Relaxed structures from a DFT study of interstitial Cu at the inversion domain boundary of the type IDB* on (10-10) in ZnO (P63mc)

They can include metastable forms and reference structures, such as a clean host or a free molecule. Learned potentials proposed many of the starting structures, and made any amorphous part.

A guest at one site (CuO144Zn144, charge +1), relaxed in r2SCAN:
289
Lattice="9.7068 0 0 0 10.4233 0 0 0 33.7427" pbc="T T T"
O 6.585 3.185 0.712
O 0.007 3.166 0.848
O 3.227 3.162 0.813
Zn 3.239 5.263 0.837
Zn 6.59 10.215 0.819
Zn 3.169 10.268 0.841
Zn 0.004 5.148 0.863
Zn 6.464 5.171 0.869
O 3.221 8.312 0.856
O 6.499 8.287 0.85
O 9.705 8.372 0.867
Zn 9.702 10.342 0.863
Zn 5.101 2.119 1.085
O 4.879 0.374 1.72
O 1.615 0.542 1.808
O 8.091 0.573 1.799
Zn 1.534 2.491 1.825
Zn 8.109 2.551 1.808
O 8.094 5.745 1.81
O 1.62 5.761 1.814
O 4.865 5.789 1.839
Zn 1.599 7.744 1.827
Zn 8.115 7.716 1.829
Zn 4.86 7.785 1.82
Cu 3.873 3.35 2.538
O 1.596 3.186 3.694
O 8.054 3.192 3.66
Zn 1.613 5.184 3.711
Zn 8.086 5.175 3.7
O 1.595 8.412 3.67
O 4.844 8.421 3.679
O 8.092 8.423 3.661
Zn 1.59 10.382 3.707
Zn 4.834 10.41 3.687
Zn 8.078 10.397 3.691
Zn 4.872 5.36 3.806
O 4.782 3.363 4.089
O 3.216 0.578 4.63
O 6.45 0.613 4.597
O 9.688 0.613 4.616
Zn 9.661 2.584 4.642
O 9.7 5.808 4.616
Zn 3.21 7.844 4.64
Zn 6.483 7.85 4.636
Zn 9.693 7.783 4.629
Zn 6.475 2.58 4.666
O 3.19 5.873 4.651
O 6.522 5.876 4.654
Zn 3.118 2.515 4.836
Zn 6.452 0.026 6.516
Zn 9.689 0.003 6.517
O 6.474 3.241 6.52
O 9.68 3.24 6.486
Zn 3.211 5.233 6.537
Zn 6.472 5.219 6.535
Zn 9.691 5.225 6.52
O 9.692 8.448 6.475
O 3.221 8.451 6.502
O 6.459 8.472 6.491
O 3.172 3.257 6.612
Zn 3.218 10.419 6.557
O 1.592 0.616 7.423
O 4.838 0.639 7.409
O 8.075 0.616 7.413
Zn 8.079 2.646 7.443
Zn 4.846 2.673 7.439
O 1.591 5.834 7.426
O 4.845 5.827 7.409
O 8.084 5.836 7.423
Zn 1.595 7.857 7.42
Zn 4.848 7.854 7.413
Zn 8.076 7.863 7.416
Zn 1.544 2.65 7.485
Zn 1.603 0.638 9.411
Zn 8.077 0.646 9.398
Zn 4.843 0.661 9.396
O 1.59 2.663 9.423
O 4.844 2.684 9.392
O 8.08 2.673 9.391
Zn 1.602 5.871 9.405
Zn 4.842 5.864 9.394
Zn 8.08 5.873 9.402
O 1.605 7.898 9.375
O 4.844 7.89 9.367
O 8.077 7.899 9.37
O 3.23 0.045 10.292
O 6.457 0.048 10.292
O 9.689 0.043 10.301
Zn 3.222 3.283 10.304
Zn 6.463 3.284 10.306
Zn 9.683 3.286 10.327
O 3.223 5.261 10.29
O 6.461 5.263 10.292
O 9.693 5.263 10.302
Zn 3.228 8.49 10.292
Zn 6.458 8.494 10.293
Zn 9.693 8.49 10.3
Zn 3.228 0.679 12.173
Zn 6.462 0.678 12.174
Zn 9.696 0.678 12.181
O 9.694 2.65 12.182
O 3.227 2.651 12.166
O 6.463 2.652 12.166
Zn 3.227 5.89 12.173
Zn 6.462 5.892 12.174
Zn 9.697 5.891 12.183
O 3.228 7.863 12.156
O 6.462 7.865 12.156
O 9.698 7.863 12.163
O 1.611 0.042 13.087
O 4.845 0.042 13.087
O 8.077 0.041 13.09
Zn 1.611 3.276 13.103
Zn 4.844 3.277 13.099
Zn 8.075 3.278 13.109
O 1.611 5.253 13.088
O 4.845 5.254 13.086
O 8.077 5.255 13.09
Zn 1.611 8.488 13.094
Zn 4.845 8.488 13.094
Zn 8.078 8.488 13.096
Zn 1.613 0.666 14.961
Zn 4.848 0.666 14.961
Zn 8.083 0.666 14.963
O 1.613 2.642 14.961
O 4.848 2.643 14.959
O 8.082 2.642 14.965
Zn 1.613 5.879 14.962
Zn 4.848 5.879 14.96
Zn 8.083 5.879 14.964
O 1.613 7.855 14.955
O 4.848 7.855 14.954
O 8.083 7.855 14.956
O 3.231 0.035 15.884
O 6.465 0.035 15.886
O 9.702 0.035 15.884
Zn 3.231 3.27 15.891
Zn 6.464 3.271 15.893
Zn 9.702 3.27 15.891
O 3.231 5.247 15.884
O 6.465 5.247 15.885
O 9.702 5.247 15.884
Zn 3.231 8.482 15.888
Zn 6.465 8.482 15.888
Zn 9.702 8.482 15.888
Zn 3.234 0.663 17.752
Zn 6.469 0.663 17.753
Zn 9.705 0.663 17.752
O 3.235 2.639 17.754
O 6.47 2.639 17.755
O 9.706 2.639 17.755
Zn 3.234 5.875 17.751
Zn 6.469 5.876 17.752
Zn 9.705 5.875 17.752
O 3.234 7.852 17.752
O 6.47 7.852 17.752
O 9.706 7.852 17.752
O 1.616 0.035 18.681
O 4.851 0.034 18.682
O 8.088 0.035 18.682
Zn 1.617 3.27 18.678
Zn 4.852 3.27 18.679
Zn 8.088 3.27 18.679
O 1.616 5.247 18.68
O 4.852 5.247 18.68
O 8.087 5.247 18.68
Zn 1.617 8.482 18.678
Zn 4.852 8.482 18.679
Zn 8.088 8.482 18.678
Zn 1.62 0.665 20.545
Zn 4.856 0.665 20.545
Zn 8.091 0.665 20.545
O 1.621 2.642 20.548
O 4.857 2.642 20.547
O 8.091 2.642 20.548
Zn 1.62 5.878 20.543
Zn 4.856 5.878 20.543
Zn 8.091 5.878 20.543
O 1.62 7.855 20.548
O 4.856 7.855 20.549
O 8.092 7.855 20.549
O 0.002 0.04 21.478
O 3.238 0.04 21.478
O 6.473 0.04 21.478
Zn 0.003 3.279 21.46
Zn 3.239 3.279 21.46
Zn 6.474 3.279 21.461
O 0.002 5.252 21.475
O 3.238 5.252 21.475
O 6.473 5.252 21.476
Zn 0.003 8.491 21.463
Zn 3.238 8.49 21.463
Zn 6.474 8.49 21.464
Zn 0.006 0.666 23.345
Zn 3.242 0.665 23.344
Zn 6.477 0.665 23.345
O 0.007 2.644 23.337
O 3.245 2.643 23.335
O 6.476 2.644 23.337
Zn 0.006 5.88 23.341
Zn 3.243 5.88 23.341
Zn 6.476 5.88 23.342
O 0.006 7.858 23.341
O 3.243 7.858 23.341
O 6.477 7.858 23.341
Zn 1.627 3.252 24.224
Zn 4.86 3.25 24.233
Zn 8.095 3.251 24.228
Zn 1.624 8.46 24.237
Zn 4.859 8.46 24.239
Zn 8.095 8.461 24.237
O 1.624 0.064 24.263
O 4.859 0.064 24.265
O 8.095 0.065 24.263
O 1.624 5.278 24.255
O 4.859 5.276 24.259
O 8.095 5.277 24.256
Zn 1.632 0.021 26.218
Zn 4.864 0.021 26.22
Zn 8.099 0.022 26.218
O 1.638 3.207 26.201
O 4.865 3.206 26.211
O 8.099 3.206 26.206
Zn 1.631 5.236 26.21
Zn 4.864 5.236 26.215
Zn 8.1 5.236 26.211
O 1.631 8.418 26.216
O 4.864 8.417 26.218
O 8.099 8.418 26.216
O 0.012 0.615 27.141
O 3.247 0.616 27.148
O 6.482 0.617 27.145
Zn 0.018 2.593 27.074
Zn 3.248 2.595 27.099
Zn 6.483 2.595 27.093
O 0.012 5.831 27.13
O 3.246 5.828 27.139
O 6.483 5.827 27.138
Zn 0.011 7.81 27.104
Zn 3.247 7.807 27.109
Zn 6.482 7.806 27.107
O 0.032 3.211 28.962
O 3.252 3.203 28.997
O 6.488 3.202 28.993
Zn 0.015 5.183 28.98
Zn 3.248 5.177 28.989
Zn 6.49 5.177 28.988
O 0.015 8.415 29.001
O 3.249 8.412 29.007
O 6.483 8.411 29.004
Zn 0.018 10.385 28.989
Zn 3.249 10.383 28.996
Zn 6.483 10.382 28.992
Zn 8.129 2.561 29.847
O 1.632 0.591 29.942
O 4.867 0.584 29.945
O 8.103 0.586 29.935
Zn 1.626 2.567 29.886
Zn 4.87 2.558 29.881
O 1.63 5.803 29.931
O 4.869 5.795 29.931
O 8.106 5.807 29.927
Zn 1.628 7.779 29.913
Zn 4.867 7.773 29.911
Zn 8.104 7.783 29.909
O 8.181 3.199 31.721
O 1.624 3.188 31.778
O 4.878 3.161 31.79
Zn 4.876 5.147 31.774
Zn 1.618 5.167 31.778
Zn 8.122 5.176 31.779
O 1.627 8.392 31.803
O 4.87 8.385 31.803
O 8.101 8.389 31.802
Zn 1.624 10.364 31.787
Zn 4.871 10.354 31.79
Zn 8.111 10.36 31.78
Zn 6.581 2.553 32.548
Zn 3.225 2.53 32.617
O 0.012 0.563 32.746
Zn 0.026 2.538 32.718
O 6.488 5.748 32.729
O 0.02 5.784 32.748
O 3.255 5.767 32.714
Zn 6.487 7.718 32.699
Zn 0.011 7.762 32.732
Zn 3.247 7.75 32.701
O 3.253 0.568 32.753
O 6.484 0.578 32.75

A guest at one site (CuO144Zn144, charge +1), relaxed in r2SCAN:
289
Lattice="9.7068 0 0 0 10.4233 0 0 0 33.7427" pbc="T T T"
O 3.349 3.184 0.712
O 6.478 3.166 0.848
O 9.698 3.162 0.812
Zn 0.003 5.263 0.837
O 3.263 8.286 0.85
Zn 3.354 10.215 0.819
Zn 9.64 10.267 0.841
Zn 6.475 5.147 0.862
Zn 3.228 5.171 0.869
O 9.692 8.312 0.855
O 6.469 8.371 0.867
Zn 6.466 10.341 0.862
Zn 1.865 2.119 1.084
O 1.643 0.374 1.72
O 8.086 0.541 1.807
O 4.855 0.573 1.799
Zn 8.005 2.49 1.825
Zn 4.873 2.551 1.808
O 4.858 5.744 1.81
O 1.63 5.789 1.839
O 8.091 5.761 1.813
Zn 4.879 7.715 1.829
Zn 8.069 7.743 1.827
Zn 1.624 7.784 1.819
Cu 0.638 3.35 2.537
O 4.818 3.191 3.66
O 8.067 3.185 3.693
Zn 4.85 5.175 3.7
Zn 8.084 5.183 3.711
O 1.608 8.421 3.679
O 4.856 8.422 3.66
O 8.066 8.412 3.67
Zn 1.598 10.41 3.686
Zn 4.842 10.397 3.69
Zn 8.061 10.381 3.706
Zn 1.636 5.359 3.805
O 1.546 3.362 4.089
O 3.215 0.612 4.597
O 6.452 0.612 4.616
O 9.687 0.577 4.629
Zn 6.425 2.583 4.641
O 6.464 5.807 4.616
Zn 3.247 7.849 4.635
Zn 6.457 7.783 4.628
Zn 9.681 7.843 4.64
Zn 3.239 2.58 4.665
O 3.286 5.875 4.653
O 9.661 5.873 4.651
Zn 9.589 2.515 4.835
Zn 3.216 0.026 6.516
Zn 6.453 0.002 6.517
O 3.238 3.241 6.519
O 6.444 3.24 6.486
Zn 3.236 5.218 6.534
Zn 6.455 5.224 6.519
Zn 9.682 5.233 6.536
O 6.456 8.447 6.474
O 3.223 8.471 6.49
O 9.692 8.451 6.502
O 9.643 3.256 6.612
Zn 9.689 10.419 6.557
O 1.603 0.638 7.409
O 4.839 0.615 7.412
O 8.063 0.615 7.423
Zn 4.843 2.645 7.442
Zn 1.61 2.672 7.439
O 1.609 5.826 7.409
O 4.848 5.836 7.423
O 8.061 5.833 7.425
Zn 1.612 7.853 7.413
Zn 4.84 7.863 7.415
Zn 8.066 7.856 7.42
Zn 8.015 2.649 7.485
Zn 4.841 0.645 9.397
Zn 8.074 0.637 9.411
Zn 1.607 0.66 9.395
O 1.608 2.683 9.391
O 4.844 2.672 9.39
O 8.061 2.662 9.423
Zn 1.606 5.863 9.394
Zn 4.844 5.872 9.401
Zn 8.072 5.87 9.405
O 1.608 7.889 9.367
O 4.841 7.898 9.37
O 8.076 7.897 9.374
O 3.221 0.048 10.291
O 6.453 0.042 10.301
O 9.701 0.044 10.291
Zn 3.227 3.284 10.306
Zn 6.447 3.285 10.326
Zn 9.693 3.282 10.303
O 3.225 5.262 10.291
O 6.457 5.262 10.301
O 9.694 5.26 10.29
Zn 3.222 8.493 10.292
Zn 6.457 8.489 10.3
Zn 9.699 8.489 10.292
Zn 3.226 0.678 12.173
Zn 6.46 0.677 12.18
Zn 9.699 0.678 12.173
O 6.458 2.649 12.182
O 3.227 2.651 12.166
O 9.698 2.651 12.166
Zn 3.226 5.891 12.173
Zn 6.461 5.89 12.183
Zn 9.698 5.889 12.173
O 3.226 7.864 12.156
O 6.462 7.863 12.162
O 9.699 7.862 12.156
O 1.609 0.041 13.087
O 4.841 0.04 13.09
O 8.081 0.041 13.086
Zn 1.608 3.276 13.099
Zn 4.839 3.277 13.108
Zn 8.082 3.275 13.102
O 1.608 5.253 13.086
O 4.841 5.254 13.09
O 8.082 5.253 13.088
Zn 1.609 8.487 13.093
Zn 4.842 8.487 13.096
Zn 8.082 8.487 13.094
Zn 1.612 0.666 14.96
Zn 4.846 0.665 14.963
Zn 8.084 0.665 14.96
O 1.612 2.642 14.958
O 4.846 2.641 14.965
O 8.084 2.641 14.961
Zn 1.612 5.878 14.959
Zn 4.847 5.879 14.963
Zn 8.084 5.878 14.961
O 1.612 7.854 14.953
O 4.847 7.854 14.956
O 8.084 7.854 14.954
O 3.228 0.034 15.885
O 6.466 0.034 15.884
O 9.701 0.034 15.884
Zn 3.228 3.27 15.892
Zn 6.466 3.27 15.891
Zn 9.702 3.27 15.89
O 3.228 5.247 15.884
O 6.466 5.247 15.883
O 9.702 5.246 15.884
Zn 3.229 8.481 15.888
Zn 6.466 8.481 15.887
Zn 9.702 8.481 15.887
Zn 3.233 0.662 17.753
Zn 6.469 0.662 17.752
Zn 9.705 0.662 17.751
O 3.233 2.639 17.755
O 6.47 2.639 17.754
O 9.705 2.639 17.753
Zn 3.233 5.875 17.752
Zn 6.469 5.875 17.751
Zn 9.705 5.875 17.751
O 3.234 7.851 17.752
O 6.47 7.851 17.752
O 9.705 7.851 17.751
O 1.615 0.034 18.681
O 4.851 0.034 18.681
O 8.087 0.034 18.681
Zn 1.616 3.27 18.678
Zn 4.852 3.27 18.678
Zn 8.088 3.27 18.678
O 1.615 5.246 18.68
O 4.851 5.246 18.68
O 8.087 5.246 18.68
Zn 1.616 8.481 18.678
Zn 4.852 8.481 18.678
Zn 8.087 8.481 18.678
Zn 1.62 0.665 20.545
Zn 4.855 0.665 20.545
Zn 8.091 0.665 20.545
O 1.62 2.641 20.547
O 4.855 2.642 20.548
O 8.091 2.642 20.547
Zn 1.62 5.877 20.543
Zn 4.855 5.877 20.543
Zn 8.091 5.877 20.543
O 1.62 7.854 20.548
O 4.855 7.854 20.548
O 8.091 7.854 20.548
O 0.002 0.039 21.477
O 3.237 0.039 21.478
O 6.473 0.04 21.478
Zn 0.003 3.278 21.459
Zn 3.237 3.278 21.461
Zn 6.473 3.278 21.46
O 0.002 5.251 21.475
O 3.237 5.251 21.475
O 6.473 5.251 21.475
Zn 0.002 8.49 21.463
Zn 3.238 8.49 21.463
Zn 6.473 8.49 21.463
Zn 0.006 0.665 23.344
Zn 3.24 0.665 23.345
Zn 6.477 0.665 23.345
O 0.009 2.643 23.335
O 3.24 2.643 23.337
O 6.478 2.643 23.337
Zn 0.007 5.879 23.34
Zn 3.24 5.879 23.341
Zn 6.476 5.88 23.34
O 0.007 7.857 23.34
O 3.241 7.857 23.341
O 6.477 7.858 23.34
Zn 1.624 3.25 24.232
Zn 4.859 3.251 24.227
Zn 8.098 3.252 24.224
Zn 1.623 8.46 24.239
Zn 4.859 8.46 24.237
Zn 8.095 8.46 24.237
O 1.623 0.064 24.264
O 4.859 0.064 24.263
O 8.095 0.064 24.262
O 1.623 5.276 24.259
O 4.859 5.276 24.256
O 8.095 5.277 24.255
Zn 1.628 0.021 26.22
Zn 4.863 0.021 26.218
Zn 8.103 0.02 26.217
O 1.629 3.205 26.211
O 4.863 3.205 26.205
O 8.109 3.206 26.201
Zn 1.628 5.235 26.214
Zn 4.864 5.235 26.211
Zn 8.102 5.236 26.21
O 1.628 8.416 26.218
O 4.863 8.417 26.216
O 8.102 8.417 26.216
O 0.011 0.615 27.148
O 3.245 0.616 27.145
O 6.483 0.615 27.14
Zn 0.012 2.595 27.098
Zn 3.247 2.595 27.093
Zn 6.489 2.593 27.074
O 0.01 5.827 27.139
O 3.247 5.826 27.137
O 6.483 5.831 27.13
Zn 0.011 7.807 27.109
Zn 3.246 7.805 27.107
Zn 6.482 7.809 27.103
O 0.016 3.202 28.996
O 3.252 3.201 28.992
O 6.503 3.21 28.962
Zn 0.012 5.177 28.988
Zn 3.254 5.177 28.988
Zn 6.486 5.183 28.98
O 0.013 8.411 29.007
O 3.247 8.411 29.004
O 6.486 8.414 29
Zn 0.013 10.382 28.996
Zn 3.247 10.381 28.992
Zn 6.488 10.384 28.989
Zn 4.893 2.56 29.847
O 1.631 0.584 29.945
O 4.867 0.586 29.935
O 8.103 0.591 29.942
Zn 1.634 2.557 29.88
Zn 8.097 2.567 29.885
O 1.633 5.794 29.931
O 4.87 5.807 29.926
O 8.101 5.802 29.93
Zn 1.631 7.773 29.91
Zn 4.868 7.782 29.909
Zn 8.099 7.779 29.912
O 4.945 3.198 31.721
O 1.642 3.16 31.789
O 8.095 3.187 31.778
Zn 1.64 5.146 31.773
Zn 4.886 5.175 31.778
Zn 8.089 5.167 31.778
O 1.634 8.384 31.803
O 4.865 8.389 31.802
O 8.098 8.392 31.802
Zn 1.635 10.354 31.79
Zn 4.876 10.36 31.779
Zn 8.095 10.363 31.786
Zn 3.345 2.552 32.547
Zn 9.696 2.529 32.616
O 3.248 0.577 32.75
O 6.483 0.563 32.746
Zn 6.497 2.538 32.718
O 3.252 5.747 32.729
O 0.019 5.767 32.714
O 6.49 5.784 32.747
Zn 0.011 7.75 32.701
Zn 3.251 7.717 32.698
Zn 6.482 7.761 32.732
O 0.017 0.567 32.753

A guest at one site (CuO144Zn144, charge +1), relaxed in r2SCAN:
289
Lattice="9.7068 0 0 0 10.4233 0 0 0 33.7427" pbc="T T T"
O 3.274 3.175 0.891
O 6.472 3.181 0.868
O 9.67 3.175 0.891
Zn 6.472 5.159 0.88
Zn 3.302 5.266 0.924
Zn 9.642 5.266 0.924
O 3.242 8.373 0.877
O 6.472 8.405 0.866
O 9.702 8.373 0.877
Zn 3.249 10.349 0.89
Zn 9.694 10.349 0.89
Zn 6.472 10.379 0.876
O 1.618 0.525 1.825
O 4.854 0.578 1.816
O 8.09 0.578 1.816
O 1.619 5.795 1.824
O 4.891 5.814 1.847
O 8.053 5.814 1.847
Zn 1.618 7.787 1.83
Zn 4.872 7.798 1.836
Zn 8.071 7.798 1.836
Zn 4.89 2.547 1.852
Zn 8.054 2.547 1.852
Zn 1.618 2.445 1.979
O 1.618 3.205 3.731
O 4.856 3.2 3.692
O 8.087 3.2 3.692
Zn 1.618 5.187 3.716
Zn 4.863 5.178 3.727
Zn 8.08 5.178 3.727
O 1.618 8.389 3.691
O 4.855 8.416 3.691
O 8.088 8.416 3.691
Zn 1.618 10.355 3.738
Zn 4.856 10.391 3.709
Zn 8.088 10.391 3.709
O 0.001 0.601 4.618
O 3.235 0.601 4.618
O 6.472 0.603 4.62
Zn 6.472 2.574 4.646
O 3.238 5.806 4.623
O 6.472 5.816 4.638
O 9.705 5.806 4.623
Zn 3.243 7.779 4.635
Zn 6.471 7.79 4.637
Zn 9.699 7.779 4.635
Zn 3.253 2.572 4.658
Zn 9.69 2.572 4.658
O 3.239 3.229 6.498
O 6.471 3.229 6.491
O 9.704 3.229 6.498
Zn 0 5.209 6.524
Zn 3.236 5.209 6.524
Zn 6.471 5.209 6.532
O -0.001 8.437 6.482
O 3.236 8.437 6.482
O 6.471 8.44 6.487
Zn 3.238 10.416 6.52
Zn 6.471 10.418 6.518
Zn 9.705 10.416 6.52
O 1.618 0.603 7.407
O 4.854 0.605 7.41
O 8.089 0.605 7.41
Zn 1.618 2.633 7.416
Zn 4.857 2.634 7.421
Zn 8.086 2.634 7.421
O 1.618 5.817 7.411
O 4.852 5.817 7.415
O 8.091 5.817 7.415
Zn 1.618 7.846 7.409
Zn 4.854 7.846 7.413
Zn 8.089 7.846 7.413
Zn 1.618 0.642 9.389
Zn 4.854 0.641 9.392
Zn 8.089 0.641 9.392
O 1.618 2.668 9.369
O 4.854 2.668 9.373
O 8.088 2.668 9.373
Zn 1.618 5.857 9.391
Zn 4.853 5.858 9.395
Zn 8.09 5.858 9.395
O 1.618 7.883 9.364
O 4.853 7.884 9.367
O 8.089 7.884 9.367
O 0.001 0.038 10.286
O 3.235 0.038 10.286
O 6.471 0.038 10.287
Zn 0.001 3.272 10.288
Zn 3.235 3.272 10.288
Zn 6.471 3.273 10.291
O 0.001 5.25 10.287
O 3.235 5.25 10.287
O 6.471 5.251 10.288
Zn 0.001 8.483 10.286
Zn 3.235 8.483 10.286
Zn 6.471 8.483 10.287
Zn 0 0.67 12.166
Zn 3.236 0.67 12.166
Zn 6.471 0.67 12.167
O 0 2.643 12.153
O 3.236 2.643 12.153
O 6.471 2.643 12.154
Zn 0.001 5.882 12.167
Zn 3.235 5.882 12.167
Zn 6.471 5.882 12.168
O 0.001 7.855 12.151
O 3.236 7.855 12.151
O 6.471 7.855 12.152
O 1.618 0.034 13.08
O 4.853 0.034 13.08
O 8.09 0.034 13.08
Zn 1.618 3.268 13.087
Zn 4.853 3.268 13.087
Zn 8.09 3.268 13.088
O 1.618 5.246 13.081
O 4.853 5.246 13.08
O 8.09 5.246 13.081
Zn 1.618 8.48 13.086
Zn 4.853 8.48 13.086
Zn 8.09 8.48 13.086
O 1.618 2.636 14.949
O 4.854 2.636 14.949
O 8.09 2.636 14.949
O 1.618 7.848 14.948
O 4.854 7.848 14.948
O 8.089 7.848 14.948
Zn 1.618 0.66 14.952
Zn 4.854 0.659 14.953
Zn 8.089 0.66 14.953
Zn 1.618 5.872 14.953
Zn 4.854 5.872 14.952
Zn 8.089 5.872 14.953
O 0 0.029 15.878
O 3.236 0.029 15.878
O 6.472 0.029 15.878
Zn 0.001 3.264 15.88
Zn 3.236 3.264 15.88
Zn 6.472 3.264 15.88
O 0 5.241 15.878
O 3.236 5.241 15.877
O 6.472 5.241 15.877
Zn 0 8.476 15.88
Zn 3.236 8.476 15.88
Zn 6.472 8.476 15.88
Zn 0.001 0.658 17.744
Zn 3.236 0.658 17.744
Zn 6.472 0.658 17.744
O 0.001 2.635 17.746
O 3.236 2.635 17.746
O 6.472 2.635 17.746
Zn 0.001 5.871 17.743
Zn 3.236 5.871 17.743
Zn 6.472 5.87 17.743
O 0.001 7.847 17.746
O 3.236 7.847 17.746
O 6.472 7.847 17.746
O 1.618 0.031 18.676
O 4.854 0.031 18.676
O 8.09 0.031 18.676
Zn 1.618 3.266 18.67
Zn 4.854 3.266 18.67
Zn 8.09 3.266 18.67
O 1.618 5.243 18.675
O 4.854 5.243 18.674
O 8.09 5.243 18.674
Zn 1.618 8.478 18.672
Zn 4.854 8.478 18.671
Zn 8.09 8.478 18.671
Zn 1.618 0.664 20.538
Zn 4.854 0.664 20.538
Zn 8.09 0.664 20.538
O 1.619 2.641 20.542
O 4.853 2.641 20.542
O 8.09 2.641 20.542
Zn 1.618 5.876 20.536
Zn 4.853 5.876 20.536
Zn 8.09 5.876 20.536
O 1.619 7.853 20.544
O 4.854 7.853 20.544
O 8.09 7.853 20.544
O 0.001 0.039 21.475
O 3.236 0.039 21.475
O 6.472 0.04 21.473
Zn 0.001 3.278 21.455
Zn 3.236 3.278 21.455
Zn 6.472 3.277 21.453
O 0.001 5.251 21.471
O 3.236 5.251 21.471
O 6.472 5.251 21.469
Zn 0.001 8.489 21.458
Zn 3.236 8.489 21.458
Zn 6.472 8.49 21.456
Zn 0.001 0.667 23.34
Zn 3.236 0.667 23.34
Zn 6.472 0.667 23.339
O 0.002 2.645 23.334
O 3.235 2.645 23.334
O 6.472 2.645 23.332
Zn 0.001 5.881 23.335
Zn 3.236 5.881 23.336
Zn 6.472 5.881 23.332
O 0.001 7.859 23.338
O 3.236 7.859 23.338
O 6.472 7.859 23.336
Zn 1.619 3.252 24.229
Zn 4.854 3.252 24.223
Zn 8.09 3.252 24.223
Zn 1.619 8.463 24.235
Zn 4.855 8.463 24.232
Zn 8.089 8.463 24.232
O 1.619 0.067 24.263
O 4.854 0.067 24.26
O 8.09 0.067 24.26
O 1.619 5.278 24.255
O 4.855 5.278 24.252
O 8.089 5.278 24.252
Zn 1.619 0.024 26.218
Zn 4.854 0.024 26.215
Zn 8.09 0.024 26.215
O 1.619 3.21 26.21
O 4.854 3.209 26.203
O 8.09 3.209 26.203
Zn 1.619 5.241 26.208
Zn 4.859 5.24 26.205
Zn 8.086 5.24 26.205
O 1.619 8.42 26.216
O 4.856 8.42 26.213
O 8.089 8.42 26.213
O 0 0.619 27.144
O 3.237 0.619 27.144
O 6.472 0.618 27.143
Zn 3.239 2.597 27.089
Zn 6.472 2.597 27.086
Zn 9.705 2.597 27.089
O 3.24 5.832 27.129
O 6.472 5.832 27.138
O 9.704 5.832 27.129
Zn 3.239 7.811 27.102
Zn 6.472 7.812 27.105
Zn 9.705 7.811 27.102
O 3.242 3.202 28.992
O 6.472 3.208 28.979
O 9.703 3.202 28.992
Zn 3.251 5.175 28.973
Zn 6.472 5.182 28.988
Zn 9.694 5.175 28.973
O 3.244 8.418 29
O 6.472 8.413 29.004
O 9.7 8.418 29
Zn 3.243 10.39 28.993
Zn 6.472 10.385 28.991
Zn 9.702 10.39 28.993
O 1.619 0.585 29.944
O 4.857 0.59 29.946
O 8.088 0.59 29.946
Zn 1.619 2.556 29.861
Zn 4.867 2.566 29.885
Zn 8.078 2.566 29.885
O 1.619 5.818 29.887
O 4.853 5.797 29.938
O 8.091 5.797 29.938
Zn 1.619 7.803 29.895
Zn 4.857 7.774 29.914
Zn 8.088 7.774 29.914
Zn 1.619 5.266 31.721
O 1.619 3.176 31.761
O 4.885 3.194 31.774
O 8.06 3.194 31.774
Zn 4.86 5.176 31.795
Zn 8.085 5.176 31.795
O 1.619 8.37 31.799
O 4.862 8.374 31.804
O 8.082 8.373 31.804
Zn 1.619 10.345 31.786
Zn 4.882 10.338 31.785
Zn 8.062 10.338 31.785
O 3.245 0.516 32.745
O 9.699 0.516 32.745
O 6.472 0.579 32.747
Zn 3.365 2.436 32.653
Zn 9.579 2.436 32.653
Zn 6.472 2.554 32.743
O 3.239 5.788 32.749
O 9.705 5.788 32.749
Zn 3.242 7.781 32.74
Zn 6.472 7.753 32.75
Zn 9.701 7.781 32.74
O 6.472 5.776 32.756
Cu 1.618 3.754 33.681
